Relaxed surfaces of Bi6O5F8 (P21/c)

Miller indices refer to the conventional cell with roughly a = 5.9 Å, b = 5.8 Å, c = 34.5 Å, beta = 90.2°. A slab's termination, or an adsorbate's site, needn't be the most stable one. Unless it was free, the lattice is the bulk crystal's, which may come from another functional.

A (11-5) slab (72 Bi, 96 F and 60 O atoms), relaxed in r2SCAN with the first 99 atoms held:
228
Lattice="8.1782 0 0 -2.832 39.4023 0 0 0 27.2623" pbc="T T F"
O 6.881 8.973 11.338
Bi 2.77 20.445 11.428
O 5.379 28.722 11.417
F 3.344 32.03 11.529
F 4.328 36.587 11.485
F 4.724 12.348 11.561
F 7.708 0.055 11.661
Bi 1.002 23.812 11.711
F 3.145 25.189 11.708
F 5.678 33.594 11.714
Bi -0.958 20.627 11.763
Bi -0.876 27.235 11.818
F 1.468 8.404 11.92
F 0.666 14.268 11.867
F 3.198 22.673 11.873
Bi 5.342 24.049 11.87
F 1.619 35.514 12.02
F 2.016 11.275 12.096
F 3 15.832 12.052
O 0.965 19.139 12.164
Bi 3.573 27.417 12.153
O -0.538 38.888 12.243
F 4.01 3.305 12.423
Bi 5.253 30.738 12.363
Bi 3.558 34.15 12.495
O 0.559 3.005 12.551
F 2.824 6.135 12.553
O -0.898 22.729 12.588
Bi -0.315 34.341 12.617
F 4.646 0.639 12.688
F 7.075 11.976 12.732
Bi 1.388 31.018 12.711
O 6.73 6.577 12.841
O 5.414 26.224 12.751
F 5.833 14.587 12.86
F 4.932 20.505 12.897
Bi 1.253 37.804 12.949
Bi 2.451 1.7 13.005
O 4.882 10.023 12.967
F 6.388 17.548 13.099
F 0.861 26.138 13.051
O 3.35 29.788 13.072
Bi -2.38 37.957 13.086
Bi 6.942 1.859 13.303
F 0.419 29.005 13.342
F -0.76 31.725 13.332
O 2.943 13.541 13.405
O 1.587 33.21 13.351
Bi 0.487 5.175 13.467
Bi 4.849 5.399 13.605
O 0.917 16.767 13.72
F 3.264 18.252 13.739
F 2.085 20.971 13.73
O -0.439 36.436 13.666
Bi 6.572 8.715 13.769
Bi 4.884 12.02 13.986
O -0.846 20.189 14
F 1.643 23.839 14.021
F 4.294 32.429 13.973
O 0.454 0.552 14.105
Bi 2.885 8.875 14.066
Bi 1.251 12.172 14.123
O 6.784 3.997 14.23
F 5.75 29.471 14.175
F 4.849 35.39 14.212
O 5.268 23.753 14.321
F 3.607 38.001 14.34
F 0.69 9.935 14.384
Bi 1.116 18.959 14.361
F 2.512 4.439 14.519
O 4.777 7.569 14.521
Bi 2.819 15.636 14.455
O 3.402 27.248 14.484
F 1.326 7.27 14.649
Bi -1.054 15.827 14.577
Bi 5.429 19.239 14.709
O 3.042 11.088 14.828
Bi -1.069 22.56 14.919
O 1.539 30.837 14.907
F -0.496 34.145 15.02
F 0.488 38.702 14.976
F 0.885 14.463 15.052
F 3.868 2.17 15.152
Bi 5.341 25.927 15.202
F -0.694 27.304 15.198
F 1.838 35.708 15.205
Bi 3.38 22.742 15.254
Bi 3.462 29.349 15.309
F 5.806 10.519 15.411
F 5.004 16.383 15.358
F -0.641 24.788 15.364
Bi 1.502 26.164 15.361
F -0.84 17.947 15.542
F -2.22 37.629 15.51
F 6.354 13.389 15.587
Bi -0.266 29.532 15.644
O 6.633 1.601 15.734
O 5.304 21.254 15.655
Bi 1.414 32.853 15.853
F 4.199 30.712 7.447
F -0.985 29.923 7.937
F 0.067 34.035 8.124
F 0.442 37.47 8.202
F 1.206 31.337 8.293
F 5.352 33.327 8.338
F 7.573 1.185 8.517
O 3.311 36.886 8.77
F 7.478 4.947 8.935
Bi -0.732 32.226 8.895
Bi 0.784 28.872 8.96
Bi 3.664 31.962 9.05
O 4.434 0.886 9.163
Bi 5.299 28.832 9.206
F 2.833 9 9.496
F 0.885 18.996 9.494
Bi 4.958 35.78 9.519
Bi 1.518 35.967 9.469
O 0.373 7.851 9.595
O -0.976 27.831 9.59
F -2.475 37.95 9.573
O 2.46 4.383 9.65
F 2.015 15.36 9.654
Bi 3.533 39.312 9.657
O 6.739 11.121 9.836
F 2.888 29.826 9.833
Bi -0.127 39.121 9.758
F 4.223 26.94 9.929
O 5.379 31.015 9.939
Bi 4.177 3.055 10.075
Bi 0.593 3.555 10.124
O 3.37 34.456 10.218
Bi 2.268 7.012 10.347
Bi 0.327 9.944 10.321
F 6.079 18.611 10.306
O 4.708 14.702 10.382
F -1.102 15.858 10.437
F 0.07 30.232 10.42
Bi 6.838 6.656 10.523
O 3.188 18.112 10.646
F 5.687 22.061 10.611
Bi 5.062 10.074 10.728
F 1.382 27.706 10.722
F 0.267 32.974 10.717
O 1.38 37.833 10.663
O 2.523 1.859 10.834
Bi 1.184 17.385 10.783
F 6.319 2.045 10.887
Bi 6.575 13.756 10.93
F -0.824 35.767 10.908
Bi 2.781 13.843 11.052
Bi 4.961 16.983 11.095
O 0.965 21.637 11.074
F 5.529 4.826 11.192
O 0.422 5.496 11.227
F 4.492 7.772 11.182
O -0.906 25.096 11.212
O 4.784 5.168 15.914
Bi -0.281 36.232 15.946
F 7.152 7.816 15.955
O 3.409 24.83 16.131
Bi 4.047 36.57 16.128
O 1.558 28.353 16.204
F 0.661 5.181 16.276
O 2.814 8.693 16.263
F 3.272 14.226 16.29
F 1.17 22.257 16.282
Bi 5.699 33.308 16.297
O 1.123 12.171 16.444
F 2.223 17.082 16.4
Bi 0.142 0.497 16.502
Bi 6.667 3.814 16.637
O -0.451 31.883 16.623
Bi 4.633 0.923 16.707
Bi 3.015 4.16 16.744
F 2.632 19.814 16.721
O -2.206 35.399 16.714
F 5.246 28.174 16.772
Bi 4.866 7.192 16.901
O -0.895 15.599 16.882
Bi 1.126 7.493 16.983
F 4.59 31.025 16.972
F 3.606 33.697 16.994
O 5.3 18.894 17.137
O 4.038 38.489 17.13
Bi 2.619 10.821 17.262
F -0.555 20.246 17.254
F 0.501 34.544 17.331
F 2.59 1.321 17.386
Bi 7.16 10.942 17.385
O 4.856 2.908 17.486
O 2.964 6.217 17.509
F 4.977 12.061 17.519
Bi 5.709 14.263 17.55
O 3.486 22.406 17.549
F -1.319 23.054 17.521
Bi 1.075 14.046 17.608
O 1.207 25.611 17.625
F 6.019 25.7 17.638
F 1.99 31.506 17.726
O 0.815 9.717 17.766
F 8.001 2.307 17.875
Bi 5.463 20.947 17.901
O -0.558 29.378 17.95
F 6.265 5.857 18.008
Bi -1.143 17.903 17.984
Bi 3.165 17.856 18.181
Bi 1.686 21.328 18.2
F 5.974 9.437 18.328
O -0.808 13.124 18.297
Bi 3.054 24.594 18.386
O -2.316 32.819 18.415
F 5.404 16.622 18.771
F 1.245 18.595 18.811
Bi -0.399 24.863 18.794
Bi 1.35 28.147 18.817
F 3.583 29.396 18.85
Bi -0.522 31.542 18.777
F 2.091 12.575 18.874
F 2.439 15.953 18.886
Bi 5.958 28.334 18.884
Bi 4.136 31.576 18.97
O 1.431 23.409 19.083
F 3.55 20.21 19.178
O -0.417 27.046 19.416
F 6.414 19.32 19.533
O 5.88 30.439 19.573
F 2.625 26.487 19.827
F 0.901 29.694 20.238

A (102) slab (72 Bi, 96 F and 60 O atoms), relaxed in r2SCAN:
228
Lattice="5.6037 0 0 0 35.7392 0 0 0 33.2405" pbc="T T F"
F 4.898 9.758 7.254
F 3.508 27.628 7.254
F 1.074 7.527 8.021
F 1.728 25.397 8.021
Bi 1.448 10.737 8.19
Bi 1.353 28.606 8.19
Bi 4.667 8.103 8.728
Bi 3.738 25.972 8.728
F 4.795 5.069 8.912
O 2.842 12.359 8.91
F 3.611 22.938 8.912
O 5.563 30.229 8.91
O 0.228 12.335 9.079
O 2.574 30.204 9.079
Bi 1.244 5.417 9.602
O 2.902 9.712 9.563
Bi 1.558 23.287 9.602
O 5.504 27.582 9.563
O 0.163 9.704 9.704
Bi 1.571 13.946 9.652
O 2.639 27.574 9.704
Bi 1.23 31.815 9.652
F 0.981 3.026 9.752
F 1.82 20.896 9.752
F 4.836 0.572 10.24
F 3.569 18.442 10.24
F 2.916 7.145 10.342
F 5.49 25.015 10.342
Bi 4.18 11.48 10.399
Bi 4.225 29.349 10.399
O 0.127 7.061 10.527
O 2.675 24.93 10.527
Bi 4.453 2.659 10.615
Bi 3.952 20.529 10.615
F 5.418 16.282 10.74
F 2.988 34.152 10.74
F 2.519 15.977 10.957
F 0.282 33.847 10.957
F 3.116 13.548 11.206
F 5.289 31.417 11.206
O 2.701 4.728 11.312
Bi 1.63 8.94 11.294
O 0.101 22.598 11.312
Bi 1.172 26.81 11.294
F 5.563 4.621 11.496
F 0.463 13.749 11.486
F 2.843 22.491 11.496
F 2.339 31.618 11.486
Bi 1.263 0.095 11.636
F 1.891 11.157 11.618
Bi 1.539 17.965 11.636
F 0.911 29.027 11.618
F 3.888 8.87 12.138
F 4.517 26.739 12.138
O 2.947 1.992 12.21
Bi 4.04 6.298 12.171
O 5.458 19.861 12.21
Bi 4.366 24.168 12.171
O 0.105 2.068 12.276
O 2.696 19.938 12.276
Bi 4.28 15.584 12.491
Bi 4.125 33.454 12.491
Bi 1.68 3.617 12.978
F 1.984 6.851 13.037
F 4.721 11.872 12.95
Bi 1.122 21.487 12.978
F 0.818 24.721 13.037
F 3.685 29.742 12.95
O 2.911 17.25 13.214
O 5.494 35.119 13.214
O 0.072 17.239 13.305
O 2.73 35.109 13.305
F 0.978 9.523 13.716
Bi 1.351 12.786 13.73
F 1.824 27.393 13.716
Bi 1.451 30.655 13.73
F 3.82 4.355 13.793
F 4.586 22.224 13.793
Bi 4.057 1.079 13.971
Bi 4.348 18.948 13.971
O 2.747 14.465 14.391
O 0.055 32.335 14.391
F 4.707 7.054 14.532
Bi 4.486 10.202 14.518
O 0.027 14.519 14.466
F 3.698 24.924 14.532
Bi 3.92 28.072 14.518
O 2.775 32.388 14.466
F 1.977 2.036 14.69
F 0.825 19.906 14.69
Bi 1.408 16.208 15.124
Bi 1.393 34.078 15.124
O 2.863 11.771 15.258
O 5.543 29.641 15.258
F 0.992 5.058 15.368
Bi 1.22 7.465 15.354
O 0.108 11.824 15.372
F 1.809 22.928 15.368
Bi 1.582 25.334 15.354
O 2.694 29.694 15.372
F 3.266 0.06 16.02
F 4.664 2.621 16.008
F 2.78 9.19 16.04
Bi 4.079 13.658 15.956
F 5.139 17.929 16.02
F 3.741 20.49 16.008
F 0.022 27.06 16.04
Bi 4.327 31.528 15.956
Bi 4.333 4.826 16.298
O 5.565 9.163 16.25
Bi 4.073 22.696 16.298
O 2.84 27.033 16.25
F 0.393 0.235 16.481
F 2.409 18.105 16.481
F 3.195 15.651 16.76
F 5.211 33.521 16.76
Bi 1.531 11.06 16.943
Bi 1.271 28.93 16.943
O 2.763 6.723 16.99
O 0.039 24.593 16.99
F 5.582 6.696 17.2
F 1.862 13.266 17.233
F 0.464 15.827 17.221
F 2.823 24.566 17.2
F 0.94 31.135 17.233
F 2.338 33.696 17.221
Bi 1.277 2.228 17.284
Bi 1.525 20.098 17.284
O 2.91 4.062 17.868
Bi 4.022 8.422 17.886
F 3.794 10.828 17.872
O 5.496 21.932 17.868
Bi 4.384 26.291 17.886
F 4.611 28.698 17.872
O 0.061 4.115 17.983
O 2.741 21.985 17.983
Bi 4.195 17.548 18.116
Bi 4.21 35.417 18.116
F 4.779 13.85 18.551
F 3.627 31.72 18.551
Bi 1.684 5.684 18.722
F 1.905 8.832 18.708
Bi 1.118 23.554 18.722
F 0.897 26.702 18.708
O 2.829 1.368 18.774
O 5.549 1.421 18.85
O 5.577 19.237 18.774
O 2.856 19.291 18.85
Bi 1.255 14.808 19.269
Bi 1.546 32.677 19.269
F 1.018 11.532 19.448
F 1.784 29.401 19.448
Bi 4.153 3.101 19.51
F 3.78 6.363 19.525
Bi 4.253 20.97 19.51
F 4.626 24.233 19.525
O 5.532 16.517 19.935
O 2.874 34.386 19.935
O 2.693 16.506 20.027
O 0.109 34.376 20.027
F 4.786 9.035 20.203
F 3.619 26.905 20.203
F 1.919 4.014 20.29
Bi 4.482 12.269 20.262
F 0.883 21.884 20.29
Bi 3.924 30.139 20.262
Bi 1.479 0.302 20.749
Bi 1.323 18.172 20.749
O 2.907 13.818 20.965
O 0.145 13.895 21.03
O 5.498 31.688 20.965
O 2.656 31.764 21.03
F 1.087 7.017 21.103
Bi 1.238 9.588 21.069
F 1.715 24.886 21.103
Bi 1.564 27.458 21.069
F 4.693 4.729 21.623
Bi 4.065 15.791 21.604
F 3.712 22.599 21.623
Bi 4.341 33.661 21.604
F 2.761 11.265 21.744
F 0.041 29.135 21.744
F 3.265 2.138 21.754
F 5.141 20.007 21.754
Bi 4.432 6.946 21.946
O 5.503 11.158 21.929
Bi 3.973 24.816 21.946
O 2.903 29.028 21.929
F 0.314 2.339 22.034
F 2.488 20.208 22.034
F 3.084 17.779 22.283
F 5.321 35.648 22.283
F 0.186 17.473 22.501
F 2.616 35.343 22.501
Bi 1.651 13.227 22.626
Bi 1.15 31.097 22.626
O 2.929 8.826 22.714
O 5.477 26.695 22.714
Bi 1.378 4.407 22.842
Bi 1.424 22.276 22.842
F 0.114 8.741 22.898
F 2.688 26.611 22.898
F 2.035 15.314 23
F 0.767 33.184 23
O 2.965 6.182 23.537
F 3.783 12.86 23.489
O 5.44 24.052 23.537
F 4.622 30.73 23.489
Bi 4.373 1.941 23.589
Bi 4.046 10.469 23.638
Bi 4.032 19.81 23.589
Bi 4.36 28.339 23.638
O 0.1 6.174 23.678
O 2.702 24.044 23.678
O 3.029 3.552 24.162
O 5.376 21.421 24.162
O 0.04 3.527 24.331
F 1.993 10.818 24.328
O 2.761 21.397 24.331
F 0.809 28.687 24.328
Bi 1.865 7.784 24.512
Bi 0.936 25.653 24.512
Bi 4.25 5.15 25.051
Bi 4.155 23.019 25.051
F 3.876 8.359 25.22
F 4.53 26.229 25.22
F 2.096 6.128 25.986
F 0.706 23.998 25.986

A (106) slab (72 Bi, 96 F and 60 O atoms), relaxed in r2SCAN with the first 80 atoms held:
228
Lattice="5.6037 0 0 0 49.1122 0 0 0 27.1245" pbc="T T F"
F 4.608 20.456 11.317
F 3.798 45.012 11.317
F 1.806 14.215 11.72
F 0.996 38.771 11.72
F 3.202 4.093 12.306
F 1.81 21.842 12.253
F 5.204 28.65 12.306
F 0.992 46.398 12.253
Bi 4.038 1.849 12.356
Bi 4.337 10.04 12.378
O 0.043 16.392 12.413
Bi 4.375 18.346 12.402
Bi 4.368 26.405 12.356
Bi 4.068 34.596 12.378
O 2.759 40.948 12.413
Bi 4.031 42.902 12.402
O 0.073 8.205 12.476
F 0.836 11.303 12.549
O 2.729 32.762 12.476
F 1.966 35.86 12.549
F 0.441 4.566 12.592
O 2.832 8.253 12.551
F 2.828 16.498 12.602
O 5.519 24.453 12.623
F 2.361 29.122 12.592
O 5.574 32.81 12.551
F 5.578 41.054 12.602
O 2.886 49.009 12.623
O 0.063 0.027 12.673
Bi 4.211 6.23 12.708
Bi 4.105 14.41 12.745
Bi 3.935 22.727 12.699
O 2.739 24.583 12.673
Bi 4.194 30.787 12.708
Bi 4.301 38.966 12.745
Bi 4.47 47.283 12.699
F 0.92 19.041 12.96
F 1.882 43.597 12.96
F 3.794 12.314 13.548
F 4.612 36.87 13.548
F 1.81 2.134 13.577
F 0.992 26.69 13.577
F 3.722 19.964 14.164
F 4.684 44.52 14.164
Bi 1.499 0.038 14.379
Bi 1.393 8.218 14.417
Bi 1.133 16.278 14.425
Bi 1.303 24.594 14.379
Bi 1.409 32.774 14.417
Bi 1.668 40.834 14.425
F 5.163 9.883 14.532
O 5.54 14.421 14.451
O 2.717 14.552 14.501
F 0.026 22.506 14.522
F 3.243 34.439 14.532
O 2.865 38.978 14.451
O 0.084 39.108 14.501
F 2.776 47.063 14.522
F 4.768 3.145 14.575
O 2.772 6.195 14.573
O 5.531 6.243 14.648
F 3.638 27.701 14.575
O 0.03 30.751 14.573
O 2.874 30.799 14.648
Bi 1.266 4.409 14.746
Bi 1.573 20.659 14.722
O 2.845 22.612 14.712
Bi 1.535 28.965 14.746
Bi 1.229 45.215 14.722
O 5.56 47.168 14.712
F 2.402 10.355 14.819
Bi 1.566 12.6 14.768
F 0.4 34.911 14.819
Bi 1.236 37.156 14.768
F 4.612 17.162 14.872
F 3.794 41.718 14.872
F 3.798 0.233 15.405
F 4.608 24.789 15.405
F 1.806 18.548 15.807
F 0.996 43.104 15.807
F 4.968 13.909 6.329
F 3.437 38.465 6.329
F 2.725 12.005 8.288
Bi 4.374 13.749 8.269
F 0.077 36.561 8.288
Bi 4.032 38.305 8.269
F 0.793 0.815 8.379
Bi 4.659 5.698 8.372
F 0.918 6.935 8.432
F 1.769 17.403 8.375
Bi 4.284 21.93 8.436
F 2.009 25.371 8.379
Bi 3.746 30.254 8.372
F 1.883 31.491 8.432
F 1.033 41.959 8.375
Bi 4.122 46.486 8.436
O 0.255 3.934 8.454
O 5.391 11.92 8.467
O 2.547 28.49 8.454
O 3.014 36.476 8.467
O 2.746 20.352 8.598
O 0.055 44.908 8.598
Bi 4.413 2.188 8.71
Bi 4.086 10.128 8.694
Bi 3.763 18.436 8.686
O 5.37 20.153 8.682
Bi 3.992 26.744 8.71
Bi 4.32 34.684 8.694
Bi 4.642 42.993 8.686
O 3.036 44.71 8.682
O 3.303 4.127 9.103
F 0.699 14.474 9.06
F 4.943 24.463 9.128
O 5.103 28.683 9.103
F 2.102 39.03 9.06
F 3.462 49.019 9.128
F 3.723 7.856 9.39
F 4.683 32.412 9.39
F 0.573 22.358 9.673
F 2.229 46.914 9.673
F 3.692 15.696 10.028
F 4.713 40.252 10.028
F 3.328 22.575 10.206
F 5.078 47.132 10.206
O 5.508 10.054 10.316
O 2.7 10.217 10.316
Bi 1.112 11.961 10.289
Bi 1.249 20.298 10.306
O 2.898 34.61 10.316
O 0.101 34.773 10.316
Bi 1.69 36.517 10.289
Bi 1.552 44.854 10.306
Bi 1.441 0.194 10.45
Bi 1.578 3.962 10.37
F 5.193 5.886 10.416
F 5.576 18.154 10.394
Bi 1.361 24.75 10.45
Bi 1.224 28.518 10.37
F 3.213 30.443 10.416
F 2.829 42.711 10.394
O 5.42 1.92 10.554
O 2.663 1.957 10.581
Bi 1.561 16.272 10.571
O 2.87 18.3 10.607
O 0.139 26.513 10.581
O 2.985 26.476 10.554
Bi 1.241 40.828 10.571
O 5.536 42.856 10.607
Bi 1.55 8.194 10.671
Bi 1.252 32.75 10.671
F 4.616 12.773 10.882
F 3.789 37.329 10.882
F 2.339 6.102 11.013
F 0.463 30.658 11.013
F 3.265 8.346 16.112
F 5.141 32.902 16.112
F 0.987 1.676 16.242
F 1.815 26.232 16.242
Bi 4.054 6.255 16.454
O 2.941 12.491 16.543
O 0.068 20.705 16.518
Bi 4.352 30.811 16.454
O 5.464 37.047 16.543
O 2.734 45.261 16.518
O 0.184 12.528 16.571
Bi 4.363 22.733 16.553
O 2.618 37.085 16.571
Bi 4.043 47.289 16.553
F 0.411 8.562 16.709
Bi 4.163 14.255 16.675
F 2.774 20.85 16.73
F 2.391 33.118 16.709
Bi 4.243 38.811 16.675
F 0.027 45.406 16.73
Bi 4.492 2.488 16.835
O 2.903 4.232 16.808
O 0.096 4.394 16.808
Bi 4.026 10.486 16.754
Bi 4.051 18.707 16.818
Bi 3.914 27.044 16.835
O 5.502 28.788 16.808
O 2.706 28.95 16.808
Bi 4.38 35.042 16.754
Bi 4.354 43.263 16.818
F 0.526 16.429 16.919
F 2.276 40.985 16.919
F 0.89 23.309 17.096
F 1.912 47.865 17.096
F 3.375 16.647 17.452
F 5.031 41.203 17.452
F 1.881 6.592 17.735
F 0.921 31.149 17.735
O 2.301 10.322 18.022
F 2.142 14.542 17.996
O 0.501 34.878 18.022
F 0.66 39.098 17.996
F 3.501 24.531 18.065
F 4.904 49.087 18.065
Bi 1.518 4.32 18.43
Bi 1.191 12.261 18.415
O 2.568 18.851 18.443
Bi 0.962 20.568 18.439
Bi 1.284 28.876 18.43
Bi 1.611 36.817 18.415
O 0.234 43.407 18.443
Bi 1.84 45.124 18.439
O 5.548 18.652 18.527
O 2.857 43.209 18.527
O 0.212 2.529 18.657
F 4.685 7.513 18.693
O 5.348 10.515 18.671
F 4.81 13.634 18.746
Bi 1.482 17.074 18.688
F 4.571 21.601 18.75
O 2.589 27.085 18.657
F 3.72 32.07 18.693
O 3.057 35.071 18.671
F 3.595 38.19 18.746
Bi 1.32 41.63 18.688
F 3.835 46.157 18.75
F 2.879 2.443 18.837
Bi 0.945 8.751 18.752
F 5.527 27 18.837
Bi 1.857 33.307 18.752
Bi 1.23 0.7 18.855
Bi 1.572 25.256 18.855
F 0.635 0.539 20.795
F 2.166 25.095 20.795
